Relaxed structures from a DFT study of Y in place of Hf paired with a vacancy of O at the 180° domain wall on (010) in polar orthorhombic (Pca21) Hf0.5Zr0.5O2

They can include metastable forms and reference structures, such as a clean host or a free molecule. Learned potentials proposed many of the starting structures, and made any amorphous part.

The defect with the wall at one place (Hf35O143YZr36, charge +1), relaxed in r2SCAN+rVV10:
215
Lattice="5.0629 5.2509 0 -5.0629 5.2509 0 -0.0001 0.0004 45.5355" pbc="T T T"
O -1.28 4.117 0.009
O 3.783 4.117 0.009
O -3.816 6.342 0.021
O 1.246 6.342 0.021
Hf 0.038 2.573 1.216
Zr -2.457 5.362 1.239
Zr 2.606 5.362 1.239
Hf 0.038 7.824 1.216
O 1.762 1.966 2.242
O 1.762 7.217 2.242
O -0.765 0.824 2.28
O -0.765 6.075 2.28
O -0.843 3.485 2.796
O -3.375 4.554 2.845
O 1.688 4.554 2.845
O -0.843 8.736 2.796
Zr -2.552 2.809 3.885
Zr 2.511 2.809 3.885
Hf -0.024 5.146 3.901
Hf -0.024 10.397 3.901
O -1.262 1.468 4.9
O -3.808 6.488 4.896
O 1.255 6.488 4.896
O -1.262 6.719 4.9
O 1.258 3.871 5.255
O -1.256 4.083 5.253
O 3.807 4.083 5.253
O 1.258 9.122 5.255
Hf -0.002 2.504 6.244
Hf -0.002 7.755 6.244
Zr -2.534 5.444 6.252
Zr 2.529 5.444 6.252
O 1.805 1.978 7.242
O 1.805 7.229 7.242
O -0.715 0.767 7.269
O -0.715 6.018 7.269
O -0.705 3.388 7.93
O -0.705 8.639 7.93
O -3.246 4.605 7.956
O 1.817 4.605 7.956
Zr -2.519 2.814 8.925
Zr 2.544 2.814 8.925
Hf 0.009 5.126 8.932
Hf 0.01 10.377 8.931
O -1.247 1.451 9.948
O -3.795 6.487 9.946
O 1.268 6.487 9.946
O -1.248 6.702 9.948
O 1.28 3.85 10.3
O -1.236 4.091 10.297
O 3.827 4.091 10.297
O 1.28 9.102 10.3
Hf -0.001 2.509 11.274
Zr -2.532 5.423 11.297
Zr 2.531 5.423 11.297
Hf -0.001 7.76 11.274
O 1.686 1.898 12.367
O -0.844 6.121 12.424
O 4.219 6.12 12.424
O 1.687 7.15 12.367
O -0.729 3.451 12.903
O -0.728 8.702 12.903
O -3.26 4.569 12.952
O 1.802 4.568 12.951
Zr -2.392 2.704 13.927
Zr -2.391 7.955 13.927
Hf -4.978 5.177 13.962
Hf 0.084 5.176 13.961
O -1.247 1.455 15.189
O 1.318 3.67 15.167
O -1.195 4.156 15.21
O 3.867 4.157 15.209
O -3.803 6.373 15.235
O 1.261 6.373 15.231
O -1.247 6.706 15.189
O 1.317 8.921 15.167
Hf -0.003 2.667 16.373
Zr -2.578 5.123 16.395
Zr 2.484 5.124 16.392
Hf -0.004 7.918 16.373
O -1.74 3.256 17.422
O -1.738 8.509 17.424
O 0.793 4.409 17.463
O 0.789 9.663 17.462
O 0.826 1.769 18.009
O 3.367 5.907 18.05
O 0.831 7.014 18.001
O -1.699 5.905 18.05
Zr -2.495 7.671 19.045
Zr 2.572 7.659 19.042
Hf 0.038 0.083 19.064
Hf 0.041 5.33 19.065
O 1.297 3.761 20.096
O -1.22 3.969 20.082
O 3.837 3.986 20.084
O 1.294 9.011 20.083
O 1.27 6.385 20.44
O -1.248 6.598 20.445
O -1.251 1.346 20.463
O -3.797 6.388 20.453
Hf 0.029 2.709 21.417
Zr -2.509 5.013 21.392
Zr 2.558 5.03 21.425
Hf 0.027 7.965 21.398
O -1.788 3.236 22.436
O -1.784 8.489 22.418
O 0.739 4.447 22.451
O 0.742 9.7 22.459
O 0.693 1.832 23.144
O -1.803 5.853 23.128
O 0.736 7.087 23.091
O 3.259 5.845 23.205
Hf 0.032 0.061 24.116
Hf -0.01 5.359 24.068
Zr -2.498 7.61 24.073
Zr 2.556 7.638 24.108
O 1.302 3.768 25.097
O -1.225 3.952 25.129
O 1.275 8.99 25.146
O -1.237 9.167 25.117
O 1.244 6.38 25.421
O -3.769 6.332 25.467
O -1.234 6.634 25.481
O 3.795 6.529 25.652
Zr 2.457 4.962 26.328
Hf 0.066 2.697 26.481
Zr -2.443 5.024 26.5
Hf 0.068 7.973 26.5
O 0.85 4.396 27.521
O -1.576 3.222 27.588
O -3.959 4.221 27.632
O 3.545 3.695 27.682
O 0.906 1.775 28.031
O 1.062 6.894 28.003
O -1.607 6.095 28.058
Y -0.01 0.059 29.176
Hf 0.008 5.395 29.189
Zr -2.564 7.742 29.227
Zr 2.386 7.932 29.228
O 1.131 3.824 30.148
O -1.369 4.167 30.197
O -1.371 1.5 30.301
O 3.637 4.045 30.299
O 1.159 9.067 30.324
O 1.181 6.482 30.529
O -1.292 6.7 30.512
O -3.817 6.54 30.607
Hf -0.1 2.775 31.542
Zr -2.606 5.146 31.624
Zr 2.407 5.11 31.594
Hf -0.121 8.044 31.647
O -1.892 3.299 32.517
O 0.617 4.521 32.543
O 3.163 3.318 32.602
O 0.645 9.789 32.608
O 0.648 1.915 33.234
O 3.234 5.971 33.203
O 0.679 7.127 33.24
O -1.833 5.961 33.269
Hf -0.055 0.183 34.281
Hf -0.043 5.414 34.287
Zr -2.598 7.727 34.299
Zr 2.484 7.736 34.263
O 1.186 3.854 35.235
O -1.326 4.042 35.224
O 3.736 4.052 35.239
O 1.194 9.097 35.236
O -1.315 1.419 35.606
O -3.858 6.477 35.626
O 1.215 6.477 35.614
O -1.302 6.656 35.626
Hf -0.056 2.794 36.624
Zr -2.583 5.092 36.629
Zr 2.479 5.1 36.632
Hf -0.048 8.048 36.618
O -1.872 3.302 37.579
O 0.647 4.535 37.605
O -1.874 8.552 37.579
O 0.652 9.785 37.61
O 0.658 1.906 38.285
O -1.863 5.929 38.313
O 3.209 5.934 38.309
O 0.663 7.153 38.281
Hf -0.039 0.162 39.312
Hf -0.042 5.414 39.311
Zr -2.572 7.721 39.304
Zr 2.49 7.721 39.307
O 1.21 3.836 40.286
O -1.305 4.041 40.285
O 3.759 4.043 40.285
O 1.21 9.086 40.288
O -3.838 6.452 40.648
O 1.224 6.452 40.645
O -1.292 6.675 40.65
O -1.293 1.423 40.651
Hf -0.018 2.771 41.652
Zr -2.553 5.106 41.669
Zr 2.51 5.106 41.669
Hf -0.019 8.022 41.653
O -1.744 3.353 42.69
O -4.276 4.442 42.738
O 0.786 4.443 42.737
O -1.744 8.604 42.69
O 0.725 1.847 43.27
O -1.801 5.946 43.306
O 3.262 5.945 43.306
O 0.725 7.097 43.269
Hf -0.071 0.094 44.34
Zr 2.426 2.551 44.319
Hf -0.071 5.344 44.34
Zr 2.426 7.802 44.319
O -1.271 1.572 45.526
O 1.231 3.798 45.526
O -1.271 6.823 45.526
O 1.231 9.048 45.526

The defect with the wall at one place (Hf35O143YZr36, charge +1), relaxed in r2SCAN+rVV10:
215
Lattice="5.0629 5.2509 0 -5.0629 5.2509 0 -0.0001 0.0004 45.5355" pbc="T T T"
O 1.227 3.777 -0.001
O -1.282 4.113 0.033
O 3.781 4.115 0.035
O -3.903 6.326 0.01
O 1.161 6.327 0.007
O 1.226 9.027 -0.002
Hf -0.022 2.563 1.169
Zr -2.514 5.356 1.189
Zr 2.545 5.357 1.187
Hf -0.024 7.812 1.169
O 1.702 1.959 2.234
O 1.703 7.213 2.232
O -0.818 6.065 2.263
O 4.229 6.079 2.279
O -0.847 3.461 2.807
O -3.383 4.562 2.848
O 1.678 4.566 2.844
O -0.851 8.713 2.803
Zr -2.571 2.797 3.836
Zr 2.478 2.806 3.84
Hf -0.051 5.145 3.86
Hf -0.054 10.395 3.854
O -1.297 1.47 4.925
O -3.861 6.483 4.893
O 1.215 6.486 4.896
O -1.308 6.715 4.884
O 1.24 3.86 5.24
O 1.248 9.112 5.241
O -1.267 4.089 5.257
O 3.795 4.101 5.253
Hf -0.032 2.516 6.218
Zr -2.577 5.434 6.2
Zr 2.497 5.451 6.227
Hf -0.029 7.766 6.194
O 1.754 1.95 7.226
O -0.799 6.051 7.257
O 1.745 7.227 7.263
O 4.243 6.081 7.385
O -0.729 3.381 7.943
O 1.753 4.586 7.902
O -0.721 8.663 7.89
O -3.252 4.577 7.958
Zr 2.565 2.81 8.842
Zr -2.51 2.799 8.922
Hf -0.04 5.164 8.856
Hf 0.034 10.374 8.93
O -3.804 6.532 9.917
O 1.258 6.47 9.885
O -1.251 6.759 9.948
O 1.28 3.884 10.217
O -1.253 1.461 10.317
O -1.238 4.144 10.267
O 3.801 4.145 10.251
O 1.271 9.082 10.296
Zr 2.378 5.364 11.219
Hf 0.073 2.68 11.27
Zr -2.553 5.437 11.295
Hf -0.008 7.752 11.319
O -0.794 6.025 12.325
O 1.76 7.074 12.326
O 1.489 1.742 12.428
O -0.951 8.769 12.786
O -3.229 4.441 12.905
O 1.609 4.449 12.868
O -0.797 3.238 12.967
Zr -2.597 2.782 14.04
Hf -0.075 5.096 14.025
Y 0.041 10.377 14.046
Zr 2.465 2.8 14.05
O -1.259 6.677 14.941
O -1.306 1.451 14.994
O 1.222 6.447 14.97
O -3.755 6.55 15.091
O 1.19 3.879 15.334
O -1.309 4.056 15.348
O 3.707 3.962 15.402
O 1.232 9.1 15.399
Hf -0.036 2.481 16.386
Zr -2.547 5.442 16.42
Zr 2.498 5.424 16.383
Hf -0.048 7.729 16.38
O 4.34 5.975 17.343
O 1.793 7.222 17.328
O 1.781 1.984 17.387
O -0.728 5.989 17.355
O -0.758 3.38 18.038
O -3.286 4.599 18.084
O 1.77 4.595 18.066
O -0.73 8.614 18.062
Zr -2.587 2.806 19.065
Zr 2.488 2.813 19.087
Hf -0.047 5.104 19.082
Hf -0.048 10.36 19.078
O -1.295 1.427 20.02
O -3.844 6.493 20.041
O 1.22 6.495 20.027
O -1.293 6.673 20.029
O 1.205 3.878 20.424
O -1.309 4.045 20.419
O 3.758 4.056 20.429
O 1.208 9.123 20.422
Hf -0.05 2.481 21.411
Zr -2.578 5.435 21.421
Zr 2.484 5.442 21.422
Hf -0.047 7.735 21.412
O 1.78 1.98 22.378
O -0.742 5.994 22.404
O 4.317 5.997 22.405
O 1.779 7.231 22.376
O -0.745 3.373 23.084
O -3.289 4.601 23.112
O 1.776 4.601 23.111
O -0.743 8.623 23.086
Zr -2.574 2.809 24.098
Zr 2.489 2.808 24.097
Hf -0.044 5.115 24.103
Hf -0.045 10.367 24.104
O -1.295 1.442 25.087
O -3.843 6.486 25.085
O 1.22 6.487 25.084
O -1.295 6.692 25.086
O 1.213 3.853 25.449
O -1.303 4.076 25.446
O 3.76 4.077 25.446
O 1.213 9.105 25.449
Hf -0.06 2.504 26.444
Hf -0.06 7.755 26.444
Zr -2.589 5.421 26.462
Zr 2.474 5.421 26.462
O 1.661 1.919 27.492
O -0.869 6.089 27.542
O 4.194 6.089 27.542
O 1.661 7.17 27.492
O -0.795 3.431 28.065
O -3.33 4.579 28.105
O 1.733 4.579 28.105
O -0.795 8.682 28.066
Zr -2.486 2.716 29.109
Zr 2.577 2.717 29.109
Hf 0.005 5.178 29.133
Hf 0.005 10.429 29.133
O -1.3 1.468 30.325
O 1.214 3.692 30.321
O -1.3 6.719 30.325
O 1.214 8.943 30.321
O -1.302 4.173 30.357
O 3.761 4.173 30.357
O -3.853 6.398 30.353
O 1.21 6.398 30.353
Hf -0.093 2.687 31.544
Hf -0.093 7.938 31.544
Zr -2.665 5.149 31.568
Zr 2.398 5.149 31.568
O -1.819 3.289 32.575
O 0.708 4.433 32.614
O -1.82 8.54 32.575
O 0.708 9.683 32.614
O 0.781 1.775 33.134
O 0.781 7.026 33.134
O -1.748 5.948 33.183
O 3.314 5.948 33.183
Hf -0.031 0.11 34.232
Hf -0.031 5.36 34.232
Zr -2.564 7.696 34.214
Zr 2.498 7.696 34.214
O 1.213 3.787 35.234
O -1.303 4.014 35.232
O 3.759 4.014 35.232
O 1.213 9.038 35.234
O -1.312 1.383 35.591
O -3.86 6.421 35.59
O 1.203 6.42 35.59
O -1.312 6.634 35.591
Hf -0.045 2.747 36.575
Zr -2.578 5.059 36.581
Zr 2.485 5.059 36.581
Hf -0.045 7.998 36.575
O -1.851 3.274 37.578
O 0.671 4.482 37.605
O -1.851 8.525 37.578
O 0.671 9.733 37.605
O 0.659 1.863 38.266
O -1.863 5.894 38.292
O 3.2 5.894 38.292
O 0.659 7.114 38.266
Hf -0.054 0.123 39.262
Hf -0.053 5.373 39.262
Zr -2.587 7.684 39.254
Zr 2.476 7.684 39.254
O 1.208 3.795 40.286
O -1.307 4.01 40.283
O 3.756 4.011 40.283
O 1.208 9.046 40.285
O -1.323 1.398 40.636
O -3.869 6.404 40.632
O 1.194 6.404 40.632
O -1.323 6.649 40.636
Hf -0.036 2.734 41.606
Zr -2.569 5.073 41.626
Zr 2.494 5.074 41.627
Hf -0.036 7.985 41.606
O -1.712 3.352 42.709
O -1.711 8.603 42.709
O 0.82 4.366 42.766
O 0.82 9.618 42.765
O 0.696 1.789 43.237
O 0.697 7.04 43.236
O -1.833 5.93 43.283
O 3.23 5.93 43.284
Zr 2.358 2.534 44.256
Hf -0.122 5.314 44.289
Hf 4.942 5.313 44.291
Zr 2.36 7.785 44.257
O -1.353 1.566 45.507
O -1.355 6.818 45.504

The defect with the wall at one place (Hf35O143YZr36, charge +1), relaxed in r2SCAN+rVV10:
215
Lattice="5.0629 5.2509 0 -5.0629 5.2509 0 -0.0001 0.0004 45.5355" pbc="T T T"
O -1.269 4.106 0.009
O 3.794 4.106 0.009
O -3.83 6.331 0.012
O 1.233 6.331 0.012
Hf 0.033 2.558 1.198
Zr -2.465 5.35 1.218
Zr 2.598 5.35 1.218
Hf 0.033 7.809 1.198
O 1.758 1.953 2.234
O 1.758 7.204 2.234
O -0.767 0.806 2.271
O -0.767 6.057 2.271
O -0.829 3.461 2.798
O -3.361 4.546 2.846
O 1.702 4.546 2.846
O -0.829 8.711 2.798
Zr -2.549 2.793 3.868
Zr 2.514 2.793 3.868
Hf -0.021 5.13 3.884
Hf -0.021 10.381 3.884
O -1.264 1.45 4.895
O -3.811 6.474 4.892
O 1.252 6.474 4.892
O -1.265 6.701 4.894
O -1.249 4.068 5.25
O 3.814 4.068 5.25
O 1.265 3.854 5.251
O 1.265 9.105 5.251
Hf -0.001 2.488 6.228
Zr -2.533 5.427 6.235
Zr 2.53 5.427 6.235
Hf -0.001 7.74 6.228
O 1.802 1.958 7.24
O 1.803 7.21 7.239
O -0.719 0.754 7.268
O -0.718 6.005 7.266
O -0.699 3.37 7.925
O -0.698 8.621 7.925
O -3.238 4.589 7.952
O 1.823 4.589 7.951
Zr -2.511 2.797 8.908
Zr 2.551 2.797 8.908
Hf 0.015 5.109 8.914
Hf 0.017 10.361 8.916
O -3.793 6.468 9.948
O 1.27 6.468 9.942
O -1.246 6.687 9.946
O -1.245 1.436 9.952
O 1.291 3.828 10.294
O -1.225 4.078 10.292
O 3.838 4.08 10.292
O 1.292 9.079 10.294
Hf 0.006 2.494 11.261
Zr -2.525 5.403 11.284
Zr 2.532 5.406 11.281
Hf 0.004 7.743 11.259
O 1.666 1.86 12.382
O -0.856 6.115 12.427
O 4.188 6.127 12.448
O 1.67 7.118 12.372
O -0.723 3.44 12.895
O -3.254 4.535 12.942
O 1.801 4.535 12.933
O -0.723 8.695 12.89
Zr -2.371 2.673 13.907
Hf -4.962 5.162 13.938
Hf 0.098 5.16 13.943
Zr -2.38 7.947 13.908
O -1.256 1.451 15.225
O 1.348 3.656 15.171
O -1.172 4.139 15.207
O 3.889 4.158 15.201
O 1.265 6.346 15.215
O -3.809 6.35 15.235
O -1.249 6.696 15.18
O 1.342 8.897 15.163
Hf 0.01 7.898 16.347
Hf 0.017 2.655 16.372
Zr -2.571 5.101 16.361
Zr 2.507 5.128 16.397
O -1.696 8.524 17.424
O -1.692 3.264 17.462
O 0.835 4.378 17.469
O 0.837 9.627 17.486
O 0.877 6.987 17.939
O 0.825 1.738 18.005
O -1.679 5.923 17.992
O 3.375 5.895 18.105
Hf 0.002 5.322 19.006
Zr -2.48 7.642 19.007
Hf -5.011 5.274 19.068
Zr 2.569 7.653 19.054
O 1.309 3.734 20.086
O -1.222 3.985 20.116
O 1.275 8.943 20.144
O -1.233 9.198 20.107
O 1.238 6.337 20.336
O -3.767 6.3 20.4
O -1.23 6.656 20.398
O 3.785 6.562 20.61
Zr 2.454 4.981 21.308
Hf 0.079 2.685 21.444
Zr -2.446 5.038 21.47
Hf 0.061 7.934 21.482
O 0.908 4.343 22.522
O -1.513 3.261 22.583
O -3.908 4.178 22.636
O -1.471 8.959 22.664
O 1.179 6.83 22.906
O 0.961 1.719 22.959
O -1.51 6.149 22.96
Y -0.006 0.047 24.134
Hf 0.028 5.381 24.139
Zr -2.556 7.756 24.175
Zr 2.396 7.943 24.17
O 1.138 3.811 25.119
O -1.361 4.184 25.159
O -1.362 1.51 25.253
O 3.638 4.057 25.269
O 1.164 9.058 25.29
O 1.181 6.477 25.471
O -1.292 6.713 25.451
O -3.813 6.535 25.559
Hf -0.098 2.769 26.501
Zr -2.606 5.149 26.58
Zr 2.405 5.115 26.556
Hf -0.122 8.042 26.604
O -1.886 3.301 27.478
O 0.622 4.519 27.506
O 3.168 3.321 27.566
O 0.65 9.785 27.57
O 0.656 1.911 28.192
O -1.823 5.966 28.223
O 3.242 5.974 28.162
O 0.689 7.123 28.192
Hf -0.052 0.181 29.24
Hf -0.041 5.414 29.244
Zr 2.488 7.737 29.219
Zr -2.595 7.726 29.257
O 1.189 3.854 30.194
O -1.324 4.041 30.183
O 3.739 4.051 30.198
O 1.197 9.097 30.195
O -1.314 1.417 30.567
O -3.857 6.478 30.588
O 1.215 6.478 30.573
O -1.301 6.653 30.586
Hf -0.057 2.796 31.581
Zr -2.583 5.089 31.586
Zr 2.478 5.098 31.588
Hf -0.048 8.049 31.575
O -1.882 3.295 32.531
O -1.884 8.545 32.531
O 0.636 4.541 32.558
O 0.642 9.791 32.562
O 0.657 7.157 33.246
O 0.651 1.91 33.251
O -1.869 5.923 33.279
O 3.202 5.928 33.275
Hf -0.033 0.167 34.273
Hf -0.036 5.419 34.271
Zr -2.566 7.714 34.263
Zr 2.496 7.713 34.267
O 1.216 3.849 35.224
O -1.299 4.024 35.223
O 3.764 4.026 35.223
O 1.217 9.099 35.226
O -1.291 1.398 35.622
O -3.836 6.475 35.62
O 1.227 6.475 35.618
O -1.29 6.649 35.621
Hf -0.03 2.789 36.602
Zr -2.563 5.085 36.609
Zr 2.5 5.084 36.609
Hf -0.03 8.04 36.603
O -1.855 3.294 37.572
O 0.667 4.527 37.599
O -1.856 8.545 37.572
O 0.667 9.778 37.599
O 0.666 1.9 38.281
O -1.854 5.919 38.307
O 3.209 5.918 38.307
O 0.666 7.15 38.281
Hf -0.032 0.154 39.294
Hf -0.032 5.405 39.294
Zr -2.563 7.71 39.287
Zr 2.5 7.71 39.286
O 1.223 3.826 40.282
O -1.291 4.031 40.28
O 3.772 4.031 40.28
O 1.223 9.077 40.282
O -1.289 1.415 40.644
O -3.834 6.44 40.641
O 1.229 6.44 40.641
O -1.288 6.666 40.644
Hf -0.01 2.761 41.635
Hf -0.01 8.011 41.635
Zr -2.545 5.095 41.65
Zr 2.518 5.095 41.65
O -1.726 3.35 42.69
O -4.258 4.423 42.739
O 0.805 4.423 42.739
O -1.726 8.601 42.69
O 0.724 1.833 43.26
O -1.802 5.938 43.297
O 3.261 5.937 43.297
O 0.724 7.084 43.26
Hf -0.076 0.081 44.321
Zr 2.42 2.541 44.298
Hf -0.076 5.332 44.321
Zr 2.42 7.792 44.298
O -1.285 1.561 45.518
O 1.243 3.785 45.53
O -1.285 6.812 45.518
O 1.243 9.036 45.53

The defect with the wall at one place (Hf35O143YZr36, charge +1), relaxed in r2SCAN+rVV10:
215
Lattice="5.0629 5.2509 0 -5.0629 5.2509 0 -0.0001 0.0004 45.5355" pbc="T T T"
O -1.282 4.116 0.021
O 3.781 4.116 0.021
O -3.84 6.338 0.021
O 1.223 6.338 0.021
Hf 0.014 2.574 1.208
Zr -2.476 5.362 1.232
Zr 2.587 5.362 1.232
Hf 0.014 7.825 1.208
O 1.74 1.974 2.242
O 1.739 7.224 2.242
O -0.788 0.828 2.281
O -0.788 6.079 2.281
O -0.86 3.483 2.806
O -0.86 8.734 2.806
O -3.393 4.568 2.855
O 1.669 4.568 2.855
Zr -2.584 2.818 3.883
Zr 2.479 2.817 3.883
Hf -0.054 5.151 3.901
Hf -0.054 10.402 3.901
O -1.301 1.473 4.907
O -3.848 6.5 4.905
O 1.215 6.5 4.905
O -1.301 6.724 4.907
O 1.225 3.881 5.266
O -1.29 4.091 5.264
O 3.773 4.091 5.265
O 1.225 9.131 5.266
Hf -0.044 2.514 6.248
Hf -0.044 7.765 6.248
Zr -2.574 5.455 6.254
Zr 2.489 5.455 6.254
O 1.771 1.996 7.246
O 1.771 7.246 7.247
O -0.75 6.023 7.274
O 4.313 6.023 7.273
O -0.749 3.392 7.952
O -3.291 4.627 7.979
O 1.773 4.626 7.979
O -0.749 8.643 7.952
Zr -2.584 2.837 8.935
Zr 2.479 2.837 8.934
Hf -0.053 5.132 8.944
Hf -0.054 10.383 8.944
O 1.199 1.272 9.939
O -1.317 1.449 9.941
O 1.2 6.523 9.941
O -1.317 6.699 9.942
O 1.215 3.893 10.332
O -1.301 4.078 10.331
O 3.762 4.077 10.331
O 1.215 9.146 10.334
Hf -0.058 2.508 11.28
Zr -2.588 5.461 11.287
Zr 2.475 5.458 11.287
Hf -0.058 7.759 11.282
O 1.76 1.995 12.289
O -0.76 6.025 12.32
O 4.307 6.022 12.315
O 1.763 7.245 12.292
O -0.746 3.39 13.001
O -3.281 4.635 13.033
O 1.78 4.629 13.026
O -0.736 8.634 13.004
Zr -2.58 2.842 13.966
Zr 2.484 2.829 13.971
Hf -0.05 5.126 13.978
Hf -0.048 10.388 13.979
O 1.195 1.266 14.998
O -1.318 1.464 14.981
O 1.198 6.518 14.996
O -1.319 6.694 15.007
O 1.22 3.877 15.36
O -1.292 4.091 15.388
O 3.768 4.083 15.363
O 1.225 9.134 15.387
Hf -0.07 2.521 16.326
Zr -2.596 5.447 16.349
Zr 2.478 5.45 16.315
Hf -0.052 7.753 16.309
O 1.695 1.967 17.362
O 4.265 6.054 17.363
O 1.708 7.215 17.394
O -0.828 6.085 17.455
O 1.742 4.618 18.006
O -0.743 8.687 17.988
O -0.78 3.414 18.061
O -3.262 4.631 18.096
Zr 2.59 2.792 18.943
Zr -2.561 2.779 19.035
Hf -0.013 5.111 19.036
Hf -0.044 10.414 19.002
O -1.273 1.457 20.058
O -3.852 6.456 20.146
O 1.276 3.739 20.227
O 1.226 6.409 20.211
O -1.284 6.737 20.172
O 3.742 4.18 20.316
O 1.161 9.009 20.344
O -1.249 4.096 20.547
Hf 0.041 2.513 21.341
Zr 2.4 5.281 21.486
Zr -2.632 5.367 21.456
Hf -0.099 7.812 21.466
O 0.863 4.229 22.577
O -1.36 1.418 22.66
O 1.289 1.586 22.701
O -1.319 8.937 22.734
O -3.336 4.103 22.84
O -1.3 6.233 22.8
O 1.145 6.793 22.83
Y -5.024 5.282 24.025
Hf 0.079 5.347 24.116
Zr -2.448 7.758 24.153
Zr 2.459 7.754 24.172
O -1.308 4.058 24.954
O 1.24 3.769 25.12
O 3.738 4.02 25.254
O 1.228 8.958 25.299
O -1.27 1.412 25.429
O 1.295 6.421 25.386
O -3.722 6.488 25.44
O -1.204 6.642 25.402
Hf 0.008 2.717 26.485
Zr -2.553 5.068 26.503
Zr 2.521 5.092 26.546
Hf -0.064 8.017 26.584
O -1.788 3.293 27.436
O -4.339 4.518 27.548
O 0.685 4.514 27.462
O -1.823 8.56 27.549
O -1.766 5.944 28.149
O 0.776 7.096 28.149
O 0.734 1.873 28.157
O 3.293 5.938 28.193
Hf 0.011 0.146 29.232
Hf 0.015 5.385 29.196
Zr -2.531 7.689 29.234
Zr 2.558 7.712 29.191
O 1.245 3.825 30.161
O -1.268 4.02 30.153
O 3.798 4.022 30.183
O 1.254 9.066 30.174
O 1.271 6.454 30.539
O -1.243 6.625 30.546
O -1.251 1.398 30.556
O -3.796 6.452 30.562
Hf 0.001 2.778 31.561
Zr -2.527 5.061 31.568
Zr 2.529 5.077 31.565
Hf 0.004 8.021 31.554
O -1.826 3.276 32.514
O 0.689 4.522 32.537
O -1.834 8.522 32.511
O 0.695 9.766 32.543
O 0.7 1.885 33.228
O 0.707 7.133 33.225
O -1.818 5.908 33.254
O 3.246 5.908 33.254
Zr -2.527 7.697 34.247
Hf 0.006 0.146 34.254
Hf 0.005 5.398 34.255
Zr 2.536 7.695 34.251
O 1.25 3.829 35.21
O -1.266 4.01 35.21
O 3.798 4.01 35.209
O 1.251 9.078 35.213
O -1.255 1.382 35.604
O -3.801 6.456 35.602
O 1.262 6.457 35.602
O -1.254 6.633 35.603
Hf 0.001 2.773 36.592
Zr -2.532 5.068 36.6
Zr 2.531 5.068 36.6
Hf 0 8.024 36.593
O -1.825 3.279 37.564
O 0.696 4.512 37.59
O -1.826 8.53 37.563
O 0.696 9.763 37.591
O 0.692 1.883 38.269
O -1.829 5.909 38.296
O 3.234 5.908 38.296
O 0.692 7.134 38.27
Hf -0.014 0.14 39.288
Hf -0.014 5.391 39.287
Zr -2.547 7.7 39.281
Zr 2.516 7.701 39.281
O 1.235 3.814 40.279
O -1.28 4.024 40.277
O 3.783 4.024 40.277
O 1.235 9.065 40.279
O -1.275 1.406 40.638
O -3.822 6.431 40.635
O 1.241 6.431 40.635
O -1.276 6.656 40.637
Hf -0.004 2.754 41.634
Hf -0.004 8.005 41.634
Zr -2.537 5.087 41.653
Zr 2.526 5.087 41.653
O -1.722 3.341 42.69
O -4.255 4.417 42.741
O 0.808 4.417 42.741
O -1.722 8.592 42.69
O 0.726 1.824 43.259
O -1.802 5.932 43.299
O 3.261 5.932 43.299
O 0.726 7.074 43.259
Hf -0.077 0.08 44.327
Zr 2.411 2.543 44.301
Hf -0.077 5.33 44.327
Zr 2.411 7.794 44.301
O -1.292 1.568 45.52
O 1.227 3.79 45.526
O -1.292 6.819 45.52
O 1.227 9.041 45.526
